Relaxed structures from a DFT study of the etch step SF6(g) → 2 F (each on 1 Al) + SF4 (on 1 Ni), where the SF4 is held only through its F, with no bond from its S to the surface (SF6 breaking its S-F bond) on bare NiAl(110)

They can include metastable forms and reference structures, such as a clean host or a free molecule. Learned potentials proposed many of the starting structures, and made any amorphous part.

A slab (Al32F6Ni32S), relaxed in r2SCAN+rVV10 with the first 32 atoms held:
71
Lattice="11.4299 0 0 -5.7149 8.0822 0 0 0 25" pbc="T T F"
Al 1.429 0 6
Al 4.286 0 6
Al 7.144 0 6
Al 10.001 0 6
Ni 0 2.021 6
Ni 2.857 2.021 6
Ni 5.715 2.021 6
Ni 8.572 2.021 6
Al -1.429 4.041 6
Al 1.429 4.041 6
Al 4.286 4.041 6
Al 7.144 4.041 6
Ni -2.857 6.062 6
Ni 0 6.062 6
Ni 2.857 6.062 6
Ni 5.715 6.062 6
Ni 0 0 8.021
Ni 2.857 0 8.021
Ni 5.715 0 8.021
Ni 8.572 0 8.021
Al -1.429 2.021 8.021
Al 1.429 2.021 8.021
Al 4.286 2.021 8.021
Al 7.144 2.021 8.021
Ni -2.857 4.041 8.021
Ni 0 4.041 8.021
Ni 2.858 4.041 8.021
Ni 5.715 4.041 8.021
Al -4.286 6.062 8.021
Al -1.429 6.062 8.021
Al 1.429 6.062 8.021
Al 4.286 6.062 8.021
Al 1.429 0 10.039
Al 4.287 0 10.039
Al 7.144 0 10.039
Al 10.001 0 10.039
Ni -0.001 2.02 10.01
Ni 2.858 2.02 10.01
Ni 5.715 2.021 10.011
Ni 8.572 2.021 10.011
Al -1.43 4.041 10.037
Al 1.429 4.041 10.037
Al 4.287 4.041 10.037
Al 7.144 4.041 10.039
Ni -2.857 6.062 10.011
Ni 0 6.062 10.01
Ni 2.857 6.062 10.01
Ni 5.715 6.062 10.011
Ni 2.859 0 11.942
Ni 5.716 0 11.943
Ni 8.572 0 11.942
Ni 11.428 0 11.942
Ni -2.856 4.041 11.942
Ni -0.001 4.041 11.938
Ni 2.858 4.041 11.938
Ni 5.714 4.041 11.942
Al -1.429 2.021 12.135
Al 1.429 2.02 12.129
Al 4.286 2.021 12.134
Al 7.144 2.021 12.135
Al -4.286 6.062 12.134
Al -1.428 6.062 12.134
Al 1.429 6.062 12.13
Al 4.286 6.061 12.134
F 1.411 4.054 15.702
F 0.296 2.908 17.253
F 2.522 2.923 17.266
S 1.402 4.028 17.279
F 0.281 5.134 17.29
F 2.507 5.149 17.303
F 1.393 4.002 18.852

A slab (Al32F6Ni32S), relaxed in r2SCAN+rVV10 with the first 32 atoms held:
71
Lattice="11.4299 0 0 -5.7149 8.0822 0 0 0 25" pbc="T T F"
Al 1.429 0 6
Al 4.286 0 6
Al 7.144 0 6
Al 10.001 0 6
Ni 0 2.021 6
Ni 2.857 2.021 6
Ni 5.715 2.021 6
Ni 8.572 2.021 6
Al -1.429 4.041 6
Al 1.429 4.041 6
Al 4.286 4.041 6
Al 7.144 4.041 6
Ni -2.857 6.062 6
Ni 0 6.062 6
Ni 2.857 6.062 6
Ni 5.715 6.062 6
Ni 0 0 8.021
Ni 2.857 0 8.021
Ni 5.715 0 8.021
Ni 8.572 0 8.021
Al -1.429 2.021 8.021
Al 1.429 2.021 8.021
Al 4.286 2.021 8.021
Al 7.144 2.021 8.021
Ni -2.857 4.041 8.021
Ni 0 4.041 8.021
Ni 2.858 4.041 8.021
Ni 5.715 4.041 8.021
Al -4.286 6.062 8.021
Al -1.429 6.062 8.021
Al 1.429 6.062 8.021
Al 4.286 6.062 8.021
Al 1.429 0 10.039
Al 4.286 0 10.038
Al 7.144 0 10.039
Al 10.001 0 10.039
Ni 0 2.021 10.01
Ni 2.856 2.02 10.009
Ni 5.716 2.02 10.009
Ni 8.573 2.02 10.011
Al -1.429 4.041 10.039
Al 1.428 4.042 10.038
Al 4.287 4.041 10.038
Al 7.144 4.041 10.038
Ni -2.858 6.061 10.011
Ni -0.001 6.062 10.011
Ni 2.858 6.062 10.01
Ni 5.716 6.062 10.01
Ni 0.001 0.001 11.943
Ni 2.857 0 11.942
Ni 5.714 0 11.942
Ni 8.573 0 11.943
Ni 0.001 4.041 11.942
Ni 2.857 4.041 11.94
Ni 5.716 4.041 11.941
Ni 8.571 4.041 11.943
Al -1.428 2.021 12.135
Al 1.428 2.021 12.133
Al 4.286 2.019 12.124
Al 7.144 2.02 12.135
Al -4.287 6.062 12.136
Al -1.429 6.062 12.135
Al 1.428 6.063 12.133
Al 4.287 6.062 12.132
F 4.801 3.039 15.443
F 3.147 4.532 15.427
F 2.683 2.357 15.545
S 3.574 3.354 16.382
F 4.465 4.349 17.213
F 4 2.174 17.332
F 2.347 3.666 17.316

A slab (Al32F6Ni32S), relaxed in r2SCAN+rVV10 with the first 32 atoms held:
71
Lattice="11.4299 0 0 -5.7149 8.0822 0 0 0 25" pbc="T T F"
Al 1.429 0 6
Al 4.286 0 6
Al 7.144 0 6
Al 10.001 0 6
Ni 0 2.021 6
Ni 2.857 2.021 6
Ni 5.715 2.021 6
Ni 8.572 2.021 6
Al -1.429 4.041 6
Al 1.429 4.041 6
Al 4.286 4.041 6
Al 7.144 4.041 6
Ni -2.857 6.062 6
Ni 0 6.062 6
Ni 2.857 6.062 6
Ni 5.715 6.062 6
Ni 0 0 8.021
Ni 2.857 0 8.021
Ni 5.715 0 8.021
Ni 8.572 0 8.021
Al -1.429 2.021 8.021
Al 1.429 2.021 8.021
Al 4.286 2.021 8.021
Al 7.144 2.021 8.021
Ni -2.857 4.041 8.021
Ni 0 4.041 8.021
Ni 2.858 4.041 8.021
Ni 5.715 4.041 8.021
Al -4.286 6.062 8.021
Al -1.429 6.062 8.021
Al 1.429 6.062 8.021
Al 4.286 6.062 8.021
Al 1.429 0.001 10.038
Al 4.286 0 10.039
Al 7.143 0 10.039
Al 10.001 0.001 10.039
Ni 0 2.021 10.01
Ni 2.858 2.021 10.01
Ni 5.714 2.02 10.011
Ni 8.572 2.021 10.01
Al -1.429 4.041 10.039
Al 1.429 4.041 10.039
Al 4.286 4.041 10.039
Al 7.144 4.041 10.038
Ni -2.857 6.062 10.01
Ni 0 6.061 10.011
Ni 2.856 6.062 10.009
Ni 5.715 6.061 10.009
Ni 0.001 0 11.941
Ni 2.857 0 11.942
Ni 5.714 0 11.943
Ni 8.572 -0.001 11.942
Ni 0 4.041 11.943
Ni 2.857 4.042 11.942
Ni 5.715 4.041 11.943
Ni 8.571 4.041 11.942
Al 1.429 2.021 12.133
Al 4.285 2.021 12.135
Al 7.143 2.02 12.134
Al 10 2.02 12.133
Al -4.285 6.061 12.128
Al -1.429 6.061 12.135
Al 1.428 6.062 12.134
Al 4.285 6.061 12.128
F -0.095 0.233 15.332
F 4.641 6.321 15.5
F -4.567 6.479 15.54
S 5.686 7.128 16.364
F 4.508 7.773 17.183
F -4.7 7.931 17.223
F 5.751 5.939 17.391
